Relaxed point defects in HgCdTeSe (R3m)

Each is one defect in a periodic cell, named by the atoms that it adds and removes. Nearby atoms may have rearranged, and its site needn't be the most stable one. Unless it was free, the lattice is the bulk crystal's, which may come from another functional.

One Se vacancy (Cd12Hg12Se11Te12, charge -2), loosely relaxed in r2SCAN:
47
Lattice="-9.0019 2.5986 -7.334 -2.2505 -9.0951 -7.334 -11.2523 1.2993 7.334" pbc="T T T"
Hg -10.794 -6.226 -12.701
Cd -11.324 -3.811 -11.508
Te -11.238 -3.829 -8.547
Te -15.786 -3.931 -8.416
Te -6.769 -3.9 -8.43
Te -4.079 -8.014 -8.231
Te -8.983 0.494 -8.234
Hg -11.073 -1.185 -7.612
Hg -4.592 -5.391 -7.516
Hg -6.974 -1.268 -7.523
Hg -18.115 -5.162 -7.367
Hg -9.074 -5.237 -7.446
Hg -13.454 -5.066 -7.356
Se -4.608 -5.155 -4.773
Se -11.292 -1.372 -4.782
Se -6.776 -1.408 -4.777
Se -13.579 2.597 -4.78
Se -13.464 -5.221 -4.666
Se -9.028 -5.216 -4.719
Se -15.743 -1.293 -4.696
Se -17.865 -5.21 -4.644
Se -20.196 -1.158 -4.642
Cd -6.722 1.195 -4.17
Cd -18.019 -2.602 -3.955
Cd -4.542 -2.614 -3.983
Cd -6.764 -6.5 -3.943
Cd -13.522 -2.646 -3.902
Cd -9.01 -2.616 -3.942
Cd -15.801 1.307 -3.901
Cd -11.213 -6.472 -3.774
Cd -15.695 -6.517 -3.73
Cd -11.848 0.949 -3.699
Te -6.69 1.277 -1.214
Te -9.05 -2.609 -1.081
Te -4.51 -2.604 -1.111
Te -13.527 -2.591 -1.043
Te -15.769 1.287 -1.045
Te -11.173 1.347 -1.018
Te -11.464 -6.617 -0.929
Hg -4.32 0.094 -0.273
Hg -6.77 -3.908 -0.078
Hg -11.285 -4.006 -0.032
Hg -13.493 0.014 -0.002
Hg -8.869 -0.023 -0.022
Se -13.5 0.009 2.687
Se -9 0.049 2.669
Cd -11.245 -1.22 3.602

One Se vacancy (Cd12Hg12Se11Te12, charge -1, atomic moments summing to 0.5 μB), loosely relaxed in r2SCAN:
47
Lattice="-9.0019 2.5986 -7.334 -2.2505 -9.0951 -7.334 -11.2523 1.2993 7.334" pbc="T T T"
Hg -10.718 -6.186 -12.78
Cd -11.268 -3.739 -11.393
Te -11.248 -3.86 -8.5
Te -15.79 -3.927 -8.424
Te -6.762 -3.899 -8.412
Te -4.086 -8.026 -8.224
Te -9 0.486 -8.23
Hg -11.098 -1.184 -7.636
Hg -18.112 -5.176 -7.41
Hg -9.047 -5.221 -7.415
Hg -13.501 -5.097 -7.346
Se -4.567 -5.184 -4.781
Se -11.297 -1.372 -4.804
Se -6.78 -1.358 -4.784
Se -13.589 2.601 -4.802
Se -17.867 -5.203 -4.665
Se -13.472 -5.225 -4.662
Se -9.013 -5.203 -4.701
Se -15.755 -1.297 -4.689
Se -20.194 -1.173 -4.667
Cd -6.624 1.209 -4.059
Cd -4.554 -2.622 -3.976
Cd -6.749 -6.507 -3.944
Cd -18.019 -2.603 -3.931
Cd -13.523 -2.643 -3.909
Cd -9.015 -2.591 -3.943
Cd -15.806 1.309 -3.911
Cd -11.214 -6.471 -3.787
Cd -15.694 -6.529 -3.728
Cd -11.873 0.942 -3.717
Te -6.717 1.288 -1.166
Te -13.529 -2.583 -1.054
Te -9.05 -2.617 -1.089
Te -4.535 -2.615 -1.115
Te -15.757 1.274 -1.055
Te -11.185 1.343 -1.039
Te -11.47 -6.621 -0.936
Hg -4.326 0.079 -0.295
Hg -15.826 -4.096 -0.214
Hg -18.219 0.044 -0.219
Hg -11.295 -4.001 -0.078
Hg -6.787 -3.917 -0.058
Hg -13.486 0.016 0.011
Hg -8.916 -0.048 -0.016
Se -13.512 0 2.697
Se -9.014 0.046 2.67
Cd -11.254 -1.225 3.602

One Te vacancy (Cd12Hg12Se12Te11, charge +2), relaxed in r2SCAN:
47
Lattice="-9.0019 2.5986 -7.334 -2.2505 -9.0951 -7.334 -11.2523 1.2993 7.334" pbc="T T T"
Se -11.243 -6.486 -11.874
Cd -11.298 -3.864 -11.208
Te -4.449 -7.718 -8.388
Te -11.267 -3.88 -8.37
Te -6.748 -3.899 -8.386
Te -15.842 -3.77 -8.41
Te -8.9 0.016 -8.381
Hg -13.599 -5.145 -7.464
Hg -9.015 -5.21 -7.41
Hg -11.206 -1.279 -7.385
Hg -4.558 -5.159 -7.228
Hg -6.747 -1.375 -7.229
Hg -15.635 -1.23 -7.178
Hg -17.543 -5.471 -7.099
Hg -9.458 2.341 -7.071
Se -13.541 -5.186 -4.714
Se -9.019 -5.207 -4.69
Se -11.237 -1.267 -4.682
Se -13.468 2.594 -4.68
Cd -11.289 -6.516 -4.567
Se -17.995 -5.195 -4.555
Se -4.542 -5.196 -4.591
Se -20.249 -1.288 -4.552
Se -15.704 -1.27 -4.553
Se -6.772 -1.332 -4.592
Cd -15.724 -6.566 -3.892
Cd -6.798 -6.545 -3.94
Cd -17.954 -2.569 -3.901
Cd -13.424 -2.604 -3.941
Cd -9.065 -2.613 -3.942
Cd -4.508 -2.6 -3.881
Cd -6.75 1.248 -3.879
Cd -15.721 1.372 -3.937
Cd -11.275 1.286 -3.815
Te -8.944 -2.755 -1.079
Te -13.541 -2.659 -1.078
Te -15.828 1.29 -1.076
Te -4.46 -2.576 -1.039
Te -11.255 1.292 -0.996
Te -6.748 1.274 -1.041
Hg -9.002 -0.127 -0.136
Hg -13.545 -0.025 -0.081
Hg -4.469 0.025 -0.046
Hg -11.263 -3.365 0.239
Se -13.532 -0.018 2.637
Se -9.01 -0.036 2.615
Cd -11.292 -1.234 3.447

One Te vacancy (Cd12Hg12Se12Te11, charge -2), relaxed in r2SCAN:
47
Lattice="-9.0019 2.5986 -7.334 -2.2505 -9.0951 -7.334 -11.2523 1.2993 7.334" pbc="T T T"
Se -11.141 -6.434 -11.921
Cd -11.184 -3.819 -11.17
Te -4.165 -7.888 -8.27
Te -16.111 -3.982 -8.301
Te -6.745 -3.899 -8.315
Te -11.333 -3.778 -8.294
Te -8.923 0.293 -8.29
Hg -9.092 -5.237 -7.453
Hg -18.946 -4.949 -7.547
Hg -13.721 -5.138 -7.419
Hg -21.745 -4.82 -7.295
Hg -11.143 -1.138 -7.324
Se -17.953 -5.188 -4.657
Se -8.994 -5.185 -4.667
Se -4.499 -5.204 -4.655
Se -20.231 -1.274 -4.689
Se -15.768 -1.3 -4.658
Se -6.755 -1.286 -4.656
Se -13.528 -5.157 -4.649
Se -11.231 -1.252 -4.615
Se -13.453 2.6 -4.612
Cd -11.272 -6.498 -4.418
Cd -18.062 -2.622 -3.855
Cd -4.504 -2.599 -3.898
Cd -11.161 1.356 -3.86
Cd -15.789 -6.515 -3.791
Cd -6.725 -6.495 -3.794
Cd -8.988 -2.564 -3.792
Cd -13.527 -2.53 -3.782
Cd -15.712 1.254 -3.783
Cd -6.645 1.325 -3.829
Te -9.268 -2.841 -0.972
Te -13.305 -2.67 -0.967
Te -4.532 -2.605 -1.013
Te -6.667 1.184 -0.953
Te -11.216 1.316 -1.001
Te -15.714 1.503 -0.967
Hg -11.52 -4.885 -0.299
Hg -15.674 -3.9 -0.122
Hg -6.843 -3.928 -0.082
Hg -9.027 -0.199 -0.082
Hg -13.618 -0.069 -0.095
Hg -17.958 0.06 -0.116
Hg -4.28 0.03 0.013
Se -13.5 0.002 2.693
Se -8.985 -0.03 2.689
Cd -11.289 -1.341 3.514

One Te vacancy (Cd12Hg12Se12Te11, charge -1, atomic moments summing to 0.6 μB), relaxed in r2SCAN:
47
Lattice="-9.0019 2.5986 -7.334 -2.2505 -9.0951 -7.334 -11.2523 1.2993 7.334" pbc="T T T"
Se -11.157 -6.44 -11.963
Cd -11.227 -3.855 -11.155
Te -4.167 -7.891 -8.315
Te -16.097 -3.915 -8.313
Te -6.77 -3.912 -8.31
Te -11.354 -3.776 -8.29
Te -8.917 0.334 -8.313
Hg -9.125 -5.268 -7.472
Hg -13.743 -5.141 -7.427
Hg -18.83 -4.851 -7.426
Hg -11.121 -1.127 -7.308
Se -13.543 -5.167 -4.665
Se -9.014 -5.203 -4.688
Se -4.511 -5.218 -4.672
Se -6.778 -1.299 -4.669
Se -18.002 -5.188 -4.643
Se -20.244 -1.299 -4.645
Se -15.751 -1.296 -4.619
Se -11.228 -1.26 -4.613
Se -13.457 2.601 -4.611
Cd -11.288 -6.515 -4.466
Cd -4.537 -2.618 -3.933
Cd -11.158 1.354 -3.884
Cd -15.796 -6.521 -3.838
Cd -6.744 -6.492 -3.828
Cd -18.035 -2.615 -3.835
Cd -13.504 -2.554 -3.784
Cd -8.998 -2.595 -3.823
Cd -15.714 1.277 -3.777
Cd -6.705 1.298 -3.821
Te -9.199 -2.89 -0.974
Te -13.308 -2.707 -0.963
Te -4.488 -2.587 -1.041
Te -6.697 1.15 -0.953
Te -11.223 1.313 -1.019
Te -15.746 1.515 -0.956
Hg -11.37 -4.8 -0.089
Hg -15.701 -3.918 -0.131
Hg -9.064 -0.238 -0.085
Hg -13.582 -0.053 -0.079
Hg -17.995 0.049 -0.128
Hg -12.713 -7.346 -0.011
Hg -6.741 -3.886 -0.021
Hg -4.281 0.032 0.029
Se -13.523 -0.011 2.674
Se -8.994 -0.047 2.674
Cd -11.296 -1.321 3.497

One interstitial Se atom (Cd12Hg12Se13Te12, charge -2), relaxed in r2SCAN:
49
Lattice="-9.0019 2.5986 -7.334 -2.2505 -9.0951 -7.334 -11.2523 1.2993 7.334" pbc="T T T"
Se -11.316 -6.531 -11.915
Cd -10.88 -3.986 -11.208
Te -6.704 -3.873 -8.45
Te -4.503 -7.752 -8.419
Te -15.71 -3.884 -8.421
Te -8.966 -0.021 -8.421
Te -8.957 -7.575 -8.324
Te -11.038 -3.972 -8.321
Hg -13.408 -5.154 -7.457
Hg -18.016 -5.168 -7.443
Hg -11.249 -1.34 -7.419
Hg -4.507 -5.17 -7.204
Hg -6.735 -1.326 -7.202
Hg -9.127 2.525 -7.238
Hg -8.961 -5.178 -6.754
Se -6.909 -3.99 -4.961
Se -15.542 -1.174 -4.772
Se -13.748 -5.197 -4.746
Se -17.93 -4.975 -4.74
Se -20.028 -1.341 -4.744
Se -11.171 -1.336 -4.7
Se -13.495 2.687 -4.7
Se -4.013 -5.366 -4.605
Se -6.659 -0.792 -4.604
Se -9.666 -5.582 -4.246
Cd -4.676 -2.696 -4.049
Cd -11.85 -6.839 -3.86
Cd -15.924 -6.551 -3.941
Cd -6.87 -6.379 -3.932
Cd -8.96 -2.765 -3.928
Cd -13.413 -2.625 -3.946
Cd -17.711 -2.423 -3.885
Cd -11.333 1.253 -3.907
Cd -15.732 1.394 -3.941
Cd -6.645 1.668 -3.877
Te -4.428 -2.556 -1.155
Te -13.488 -2.611 -1.104
Te -8.964 -2.567 -1.084
Te -15.76 1.32 -1.099
Te -11.262 1.295 -1.063
Te -11.384 -6.573 -0.989
Hg -11.233 -3.924 -0.116
Hg -6.676 -3.859 -0.149
Hg -4.535 0.022 -0.086
Hg -8.916 0.061 -0.121
Hg -13.536 -0.016 -0.043
Se -9.125 -0.208 2.59
Se -13.583 -0.043 2.644
Cd -11.387 -1.415 3.39

One interstitial Se atom (Cd12Hg12Se13Te12, charge -1, atomic moments summing to 0.7 μB), relaxed in r2SCAN:
49
Lattice="-9.0019 2.5986 -7.334 -2.2505 -9.0951 -7.334 -11.2523 1.2993 7.334" pbc="T T T"
Se -11.265 -6.501 -11.964
Cd -10.947 -3.944 -11.215
Te -4.496 -7.756 -8.417
Te -15.72 -3.884 -8.379
Te -6.735 -3.892 -8.419
Te -8.962 -0.016 -8.421
Te -8.964 -7.617 -8.341
Te -11.081 -3.956 -8.338
Hg -13.422 -5.172 -7.452
Hg -18.021 -5.184 -7.416
Hg -11.247 -1.329 -7.435
Hg -4.495 -5.168 -7.264
Hg -6.725 -1.32 -7.266
Hg -9.085 2.548 -7.302
Hg -8.984 -5.188 -6.862
Se -7.07 -4.078 -4.87
Se -13.699 -5.183 -4.74
Se -17.931 -5.016 -4.726
Se -20.061 -1.328 -4.727
Se -11.202 -1.299 -4.716
Se -15.586 -1.202 -4.737
Se -13.478 2.647 -4.715
Se -4.108 -5.308 -4.628
Se -6.655 -0.9 -4.63
Se -9.581 -5.533 -4.279
Cd -4.628 -2.666 -4.017
Cd -11.818 -6.825 -3.874
Cd -15.88 -6.539 -3.935
Cd -6.786 -6.494 -3.865
Cd -13.426 -2.607 -3.936
Cd -9.024 -2.631 -3.866
Cd -17.769 -2.464 -3.873
Cd -11.273 1.29 -3.918
Cd -15.72 1.371 -3.935
Cd -6.641 1.592 -3.885
Te -13.483 -2.599 -1.096
Te -4.445 -2.563 -1.138
Te -15.748 1.318 -1.096
Te -11.258 1.297 -1.076
Te -11.332 -6.542 -1.04
Te -8.97 -2.572 -1.044
Hg -11.247 -3.915 -0.084
Hg -6.684 -3.86 -0.105
Hg -4.526 0.021 -0.099
Hg -8.937 0.06 -0.118
Hg -13.528 -0.009 -0.037
Se -9.086 -0.178 2.593
Se -13.552 -0.029 2.648
Cd -11.351 -1.39 3.395

One interstitial Te atom (Cd12Hg12Se12Te13, charge -2), loosely relaxed in r2SCAN:
49
Lattice="-9.0019 2.5986 -7.334 -2.2505 -9.0951 -7.334 -11.2523 1.2993 7.334" pbc="T T T"
Se -11.254 -6.589 -11.886
Cd -10.819 -4.023 -11.257
Te -4.498 -7.96 -8.495
Te -9.073 -0.016 -8.434
Te -8.958 -7.37 -8.278
Te -15.744 -3.971 -8.191
Te -10.882 -4.074 -8.148
Hg -11.412 -1.414 -7.523
Hg -13.32 -5.136 -7.393
Hg -6.837 -1.449 -7.373
Hg -18.047 -5.257 -7.294
Hg -9.035 2.508 -7.203
Hg -8.828 -4.754 -6.456
Te -6.145 -4.75 -5.641
Se -15.567 -1.165 -4.931
Se -13.651 -5.215 -4.678
Se -11.243 -1.286 -4.746
Se -6.766 -1.239 -4.661
Se -18.032 -5.194 -4.631
Se -13.522 2.575 -4.63
Cd -17.803 -2.444 -4.42
Cd -15.853 -6.634 -4.004
Cd -4.468 -2.885 -3.997
Cd -13.47 -2.581 -4.006
Cd -9.031 -2.554 -3.86
Cd -11.312 1.248 -3.864
Cd -15.793 1.314 -3.914
Cd -11.551 -6.56 -3.792
Se -9.293 -5.254 -3.789
Cd -6.743 1.249 -3.771
Cd -6.666 -6.615 -3.674
Se -3.952 -5.448 -3.253
Te -18.306 -2.375 -1.742
Te -13.713 -2.641 -1.189
Te -4.517 -2.436 -1.097
Te -15.841 1.28 -1.071
Te -9.067 -2.39 -1.014
Te -11.264 1.293 -1.028
Te -11.34 -6.574 -0.932
Hg -16.227 -3.977 -0.827
Hg -11.381 -3.856 -0.333
Hg -6.793 -3.841 -0.34
Hg -13.561 -0.053 -0.155
Hg -4.669 0.107 -0.006
Hg -8.821 0.224 -0.023
Se -11.166 -3.841 2.363
Se -13.56 -0.118 2.553
Se -9.056 0.001 2.676
Cd -11.296 -1.35 3.38

One interstitial Hg atom (Cd12Hg13Se12Te12, charge +2), relaxed in r2SCAN:
49
Lattice="-9.0019 2.5986 -7.334 -2.2505 -9.0951 -7.334 -11.2523 1.2993 7.334" pbc="T T T"
Se -11.259 -6.544 -12.022
Cd -11.225 -3.965 -11.297
Te -4.504 -7.704 -8.36
Te -11.252 -3.953 -8.446
Te -15.709 -3.918 -8.421
Te -6.848 -3.944 -8.409
Te -8.892 -0.136 -8.371
Hg -13.5 -5.214 -7.337
Hg -9.095 -5.248 -7.265
Hg -17.977 -5.13 -7.326
Hg -4.567 -4.963 -7.264
Hg -11.296 -1.452 -7.293
Hg -16.067 -1.495 -7.164
Se -18.006 -5.195 -4.661
Se -13.483 -5.222 -4.674
Se -20.24 -1.345 -4.668
Se -4.486 -5.252 -4.639
Se -8.998 -5.223 -4.627
Se -15.73 -1.309 -4.574
Se -11.248 -1.319 -4.643
Se -6.756 -1.307 -4.608
Se -13.486 2.563 -4.638
Cd -15.752 -6.442 -3.957
Cd -11.256 -6.518 -3.925
Cd -6.757 -6.532 -3.946
Cd -13.477 -2.651 -3.927
Cd -4.547 -2.671 -3.939
Cd -17.994 -2.614 -3.926
Cd -9.011 -2.637 -3.935
Cd -15.759 1.309 -3.91
Cd -11.24 1.269 -3.908
Cd -6.75 1.31 -3.938
Hg -2.267 -1.359 -1.931
Te -11.222 -6.499 -1.087
Te -13.474 -2.705 -1.067
Te -8.996 -2.578 -1.078
Te -11.186 1.301 -1.062
Te -6.764 1.313 -1.092
Te -15.784 1.364 -1.051
Te -4.629 -2.696 -1.007
Hg -13.502 -0.037 -0.421
Hg -11.194 -3.93 0.003
Hg -8.969 -0.016 0.014
Hg -4.618 0.01 0.043
Hg -20.155 3.879 -0.016
Hg -17.754 -0.183 0.115
Se -13.5 -0.026 2.607
Se -8.985 -0.007 2.674
Cd -11.183 -1.366 3.357

Se in place of one Hg atom (Cd12Hg11Se13Te12, charge +2), relaxed in r2SCAN:
48
Lattice="-9.0019 2.5986 -7.334 -2.2505 -9.0951 -7.334 -11.2523 1.2993 7.334" pbc="T T T"
Se -11.223 -6.475 -11.852
Cd -11.27 -3.863 -11.207
Te -4.419 -7.865 -8.402
Te -15.823 -3.87 -8.383
Te -6.813 -3.932 -8.356
Te -11.233 -3.805 -8.361
Te -9.032 0.095 -8.408
Hg -13.536 -5.139 -7.405
Hg -17.955 -5.282 -7.251
Hg -9.103 -5.256 -7.318
Hg -15.742 -1.287 -7.3
Hg -11.371 -1.261 -7.22
Se -13.501 -5.163 -4.693
Se -4.518 -5.213 -4.653
Se -6.776 -1.3 -4.654
Se -17.985 -5.2 -4.592
Se -9.028 -5.211 -4.638
Se -20.245 -1.291 -4.595
Se -15.742 -1.293 -4.632
Se -11.24 -1.274 -4.592
Se -13.475 2.598 -4.594
Cd -11.294 -6.515 -4.052
Cd -15.703 -6.514 -4.026
Cd -4.533 -2.613 -3.963
Cd -6.776 -6.493 -3.906
Cd -17.978 -2.588 -3.882
Cd -13.502 -2.587 -3.905
Cd -9.01 -2.621 -3.905
Cd -15.743 1.295 -3.905
Cd -6.732 1.276 -3.877
Cd -11.23 1.312 -3.841
Te -11.265 -6.517 -1.091
Te -13.512 -2.598 -1.053
Te -4.515 -2.596 -1.095
Te -15.757 1.286 -1.053
Te -9.021 -2.673 -1.048
Te -11.206 1.329 -1.008
Te -6.673 1.269 -1.031
Se -13.436 -7.768 -0.13
Hg -8.976 -0.062 -0.064
Hg -15.764 -3.853 0.004
Hg -17.979 -0.029 0.004
Hg -13.476 0.013 -0.027
Hg -11.306 -3.84 0.079
Hg -4.526 -0.098 0.109
Se -8.972 -0.012 2.645
Se -13.518 -0.012 2.665
Cd -11.238 -1.257 3.299

Hg in place of one Se atom (Cd12Hg13Se11Te12, charge -2), loosely relaxed in r2SCAN:
48
Lattice="-9.0019 2.5986 -7.334 -2.2505 -9.0951 -7.334 -11.2523 1.2993 7.334" pbc="T T T"
Hg -10.282 -5.924 -13.233
Cd -11.325 -3.861 -11.623
Hg -11.64 -6.73 -10.788
Te -11.221 -3.812 -8.546
Te -15.711 -3.903 -8.406
Te -6.751 -3.901 -8.429
Te -4.068 -8.036 -8.22
Te -8.999 0.496 -8.219
Hg -4.616 -5.431 -7.511
Hg -9.064 -5.244 -7.465
Hg -7.014 -1.285 -7.516
Hg -11.086 -1.19 -7.527
Hg -18.007 -5.153 -7.351
Hg -13.396 -5.175 -7.423
Se -8.981 -5.185 -4.753
Se -4.616 -5.148 -4.758
Se -6.769 -1.423 -4.762
Se -13.467 -5.203 -4.685
Se -11.304 -1.346 -4.705
Se -13.567 2.578 -4.698
Se -17.829 -5.202 -4.639
Se -15.732 -1.291 -4.64
Se -20.169 -1.146 -4.636
Cd -6.757 1.219 -4.304
Cd -11.198 -6.466 -3.965
Cd -6.763 -6.517 -3.928
Cd -18.009 -2.604 -3.944
Cd -13.508 -2.646 -3.875
Cd -9.028 -2.595 -3.928
Cd -15.794 1.313 -3.879
Cd -4.611 -2.659 -3.845
Cd -15.673 -6.499 -3.71
Cd -11.793 0.984 -3.516
Te -6.655 1.271 -1.221
Te -11.244 -6.506 -1.135
Te -9.004 -2.558 -1.072
Te -13.532 -2.648 -1.01
Te -4.526 -2.602 -1.002
Te -15.81 1.295 -1.014
Te -11.458 1.177 -0.689
Hg -4.317 0.103 -0.179
Hg -8.924 0.078 -0.091
Hg -11.226 -3.945 -0.016
Hg -6.795 -3.912 -0.005
Hg -13.806 -0.173 0.253
Se -8.985 0.034 2.648
Se -13.564 -0.035 2.885
Cd -11.213 -1.226 3.623

Hg in place of one Se atom (Cd12Hg13Se11Te12, charge -4), relaxed in r2SCAN:
48
Lattice="-9.0019 2.5986 -7.334 -2.2505 -9.0951 -7.334 -11.2523 1.2993 7.334" pbc="T T T"
Hg -11.274 -6.502 -13.222
Cd -11.109 -4.022 -11.739
Hg -11.244 -6.487 -10.282
Te -15.736 -3.903 -8.385
Te -6.772 -3.911 -8.398
Te -11.249 -3.692 -8.449
Te -4.197 -7.993 -8.287
Te -9.014 0.366 -8.295
Hg -9.142 -5.278 -7.495
Hg -18.105 -5.137 -7.48
Hg -4.582 -5.383 -7.419
Hg -13.385 -5.236 -7.425
Hg -6.948 -1.275 -7.434
Hg -11.084 -1.205 -7.228
Se -13.494 -5.267 -4.693
Se -17.826 -5.155 -4.729
Se -9.007 -5.203 -4.725
Se -4.509 -5.234 -4.686
Se -15.728 -1.284 -4.655
Se -6.789 -1.288 -4.696
Se -20.115 -1.16 -4.726
Se -11.32 -1.409 -4.532
Se -13.617 2.587 -4.517
Cd -11.135 1.351 -4.386
Cd -6.796 1.474 -4.384
Cd -6.759 -6.484 -3.925
Cd -13.546 -2.707 -3.858
Cd -4.647 -2.681 -3.898
Cd -17.984 -2.593 -3.931
Cd -8.992 -2.616 -3.929
Cd -15.869 1.32 -3.862
Cd -15.739 -6.521 -3.757
Cd -11.21 -6.469 -3.815
Te -9.003 -2.573 -1.056
Te -11.367 1.236 -1.081
Te -6.563 1.196 -1.114
Te -11.488 -6.635 -1.014
Te -13.554 -2.6 -0.997
Te -4.458 -2.573 -1.022
Te -15.774 1.252 -0.999
Hg -11.247 -4.021 -0.141
Hg -8.977 0.128 -0.101
Hg -6.721 -3.874 -0.046
Hg -4.339 0.091 0.123
Hg -13.487 0.001 0.186
Se -9.056 0.049 2.634
Se -13.588 -0.049 2.842
Cd -11.26 -1.267 3.571

Hg in place of one Se atom (Cd12Hg13Se11Te12, charge -1, atomic moments summing to 0.5 μB), relaxed in r2SCAN:
48
Lattice="-9.0019 2.5986 -7.334 -2.2505 -9.0951 -7.334 -11.2523 1.2993 7.334" pbc="T T T"
Hg -10.353 -5.987 -13.18
Cd -11.233 -3.745 -11.443
Hg -11.603 -6.697 -10.562
Te -11.236 -3.825 -8.494
Te -15.744 -3.909 -8.423
Te -6.742 -3.896 -8.412
Te -4.084 -8.033 -8.218
Te -8.996 0.478 -8.223
Hg -11.112 -1.151 -7.542
Hg -18.048 -5.164 -7.412
Hg -13.468 -5.199 -7.418
Hg -9.031 -5.214 -7.44
Hg -15.807 -1.332 -7.326
Se -4.552 -5.198 -4.77
Se -6.781 -1.345 -4.773
Se -17.833 -5.195 -4.673
Se -13.469 -5.211 -4.695
Se -8.971 -5.18 -4.741
Se -11.298 -1.348 -4.746
Se -20.164 -1.162 -4.677
Se -13.571 2.59 -4.745
Se -15.746 -1.295 -4.645
Cd -6.607 1.237 -4.111
Cd -11.194 -6.465 -3.95
Cd -6.744 -6.514 -3.94
Cd -4.62 -2.664 -3.896
Cd -18.007 -2.606 -3.921
Cd -13.51 -2.644 -3.903
Cd -9.02 -2.583 -3.943
Cd -15.798 1.318 -3.904
Cd -15.663 -6.508 -3.717
Cd -11.787 0.995 -3.6
Te -6.684 1.277 -1.164
Te -11.315 -6.538 -1.121
Te -9.006 -2.588 -1.09
Te -4.558 -2.63 -1.054
Te -13.534 -2.619 -1.04
Te -15.79 1.287 -1.041
Te -11.481 1.17 -0.761
Hg -15.826 -4.115 -0.201
Hg -18.227 0.04 -0.207
Hg -4.306 0.049 -0.207
Hg -11.248 -3.957 -0.086
Hg -8.989 0.027 -0.09
Hg -13.777 -0.155 0.258
Se -8.998 0.034 2.635
Se -13.566 -0.039 2.879
Cd -11.215 -1.226 3.614

Hg in place of one Te atom (Cd12Hg13Se12Te11, charge -2), relaxed in r2SCAN:
48
Lattice="-9.0019 2.5986 -7.334 -2.2505 -9.0951 -7.334 -11.2523 1.2993 7.334" pbc="T T T"
Se -11.22 -6.479 -11.544
Cd -11.26 -3.784 -11.087
Te -16.21 -4.028 -8.403
Te -6.8 -3.92 -8.395
Te -11.393 -3.711 -8.254
Te -3.977 -7.987 -8.186
Te -8.904 0.55 -8.199
Hg -9.174 -5.292 -7.69
Hg -13.819 -5.043 -7.506
Hg -11.049 -1.027 -7.433
Hg -18.756 -5.568 -7.136
Hg -21.271 -4.493 -6.524
Se -8.887 -5.128 -4.924
Se -13.539 -5.159 -4.777
Se -15.76 -1.303 -4.779
Se -4.502 -5.205 -4.711
Se -11.232 -1.271 -4.688
Se -6.756 -1.291 -4.709
Se -13.471 2.603 -4.683
Cd -11.184 -6.451 -4.467
Se -20.247 -1.196 -4.48
Se -17.892 -5.246 -4.434
Cd -6.762 -6.477 -3.888
Cd -17.996 -2.586 -3.912
Cd -13.508 -2.578 -3.943
Cd -8.989 -2.613 -3.894
Cd -4.537 -2.619 -3.924
Cd -15.74 1.285 -3.942
Cd -11.311 1.266 -3.819
Cd -15.658 -6.505 -3.669
Cd -6.658 1.236 -3.739
Hg -11.051 -6.456 -1.785
Te -9.331 -2.939 -1.076
Te -4.545 -2.62 -1.053
Te -13.606 -2.459 -1.094
Te -15.682 1.142 -1.09
Te -11.137 1.36 -0.976
Te -6.664 1.086 -0.907
Hg -15.827 -4.053 -0.196
Hg -6.876 -3.98 -0.19
Hg -9.026 -0.366 -0.164
Hg -18.172 0.022 -0.192
Hg -4.168 0.049 -0.096
Hg -11.951 -4.403 0.114
Hg -13.373 0.072 0.103
Se -8.989 -0.055 2.556
Se -13.48 0.004 2.784
Cd -11.205 -1.243 3.655

Hg in place of one Te atom (Cd12Hg13Se12Te11, charge -1, atomic moments summing to 0.6 μB), relaxed in r2SCAN:
48
Lattice="-9.0019 2.5986 -7.334 -2.2505 -9.0951 -7.334 -11.2523 1.2993 7.334" pbc="T T T"
Se -11.23 -6.468 -11.735
Cd -11.262 -3.814 -11.099
Te -15.944 -3.997 -8.386
Te -6.765 -3.905 -8.352
Te -4.166 -7.977 -8.253
Te -11.285 -3.704 -8.272
Te -8.95 0.596 -8.229
Hg -9.095 -5.3 -7.608
Hg -7.038 -1.261 -7.501
Hg -13.579 -5.115 -7.418
Hg -15.771 -1.394 -7.368
Hg -11.078 -1.016 -7.399
Hg -18.181 -5.437 -7.033
Hg -21.658 -4.132 -6.781
Se -8.963 -5.184 -4.858
Se -13.544 -5.18 -4.7
Se -4.512 -5.216 -4.695
Se -15.767 -1.281 -4.675
Se -11.251 -1.271 -4.677
Se -6.804 -1.32 -4.713
Se -13.499 2.606 -4.673
Se -20.276 -1.198 -4.541
Se -17.988 -5.202 -4.406
Cd -11.247 -6.513 -4.345
Cd -6.78 -6.482 -3.92
Cd -13.508 -2.576 -3.916
Cd -9.033 -2.645 -3.934
Cd -4.567 -2.623 -3.942
Cd -18.045 -2.513 -3.852
Cd -15.775 1.343 -3.928
Cd -11.285 1.297 -3.874
Cd -6.764 1.213 -3.797
Cd -15.715 -6.541 -3.745
Hg -10.767 -6.86 -1.693
Te -9.184 -2.939 -1.07
Te -13.523 -2.59 -1.073
Te -4.538 -2.617 -1.066
Te -15.801 1.194 -1.067
Te -6.758 1.103 -0.961
Te -11.251 1.326 -1.025
Hg -9.141 -0.307 -0.159
Hg -15.788 -4.035 -0.129
Hg -4.332 0.022 -0.06
Hg -11.51 -4.281 -0.005
Hg -13.517 -0.013 0.024
Se -9.05 -0.089 2.539
Se -13.535 -0.007 2.717
Cd -11.277 -1.251 3.642
